Relaxed surfaces of KBiAg2S3 (P-1)

Miller indices refer to the conventional cell with roughly a = 6.8 Å, b = 9.4 Å, c = 11.0 Å, alpha = 89.9°, beta = 90.8°, gamma = 91.0°. A slab's termination, or an adsorbate's site, needn't be the most stable one. Unless it was free, the lattice is the bulk crystal's, which may come from another functional.

A (01-1) slab (16 Ag, 8 Bi, 8 K and 24 S atoms), relaxed in r2SCAN+rVV10 with the first 28 atoms held:
56
Lattice="6.6771 0 0 0.649 14.4509 0 0 0 31.0259" pbc="T T F"
K 4.993 8.753 12.324
S 5.57 1.52 12.509
Bi 2.99 1.515 12.757
S 6.157 5.9 12.866
S 4.94 11.822 13.349
Ag 6.616 3.532 13.447
Ag 6.773 13.673 13.509
K 1.786 10.645 13.802
S 2.422 3.528 14.191
S 2.884 7.49 14.27
Ag 4.303 5.305 14.483
Ag 4.093 13.549 14.932
Bi 0.64 6.605 15.095
S 6.326 8.95 15.484
S 1.627 13.464 15.541
Bi 6.664 1.358 15.93
Ag 3.86 8.865 16.094
Ag 3.001 2.658 16.543
S 4.419 0.472 16.756
S 4.882 4.435 16.835
K 6.167 11.768 17.224
Ag 1.18 8.741 17.517
Ag 0.688 4.43 17.579
S 3.012 10.592 17.677
S 1.146 2.063 18.16
Bi 4.314 6.448 18.269
S 1.734 6.443 18.517
K 2.96 13.661 18.702
S 0.552 5.389 7.634
Ag 2.672 6.055 8.331
Bi 6.347 7.645 8.275
S 4.733 10.863 9.552
S 4.428 6.79 9.683
Ag 3.019 9.181 9.732
K 5.718 3.771 9.964
Ag 0.491 10.697 10.316
S 2.279 2.531 10.533
S 0.922 8.243 10.464
Ag 0.802 0.567 10.818
Bi 4.207 12.795 11.067
S 1.623 12.63 11.296
K 2.348 5.602 11.672
K 4.955 2.361 19.354
S 6.33 9.783 19.73
Bi 3.746 9.618 19.959
Ag 6.502 7.396 20.208
S 5.025 5.432 20.493
S 7.03 14.171 20.562
Ag 0.784 11.716 20.71
K 1.586 4.192 21.062
S 2.876 1.173 21.343
Ag 4.934 13.233 21.294
S 3.22 11.55 21.474
Ag 4.632 1.908 22.695
Bi 0.957 0.317 22.75
S 6.752 2.574 23.392
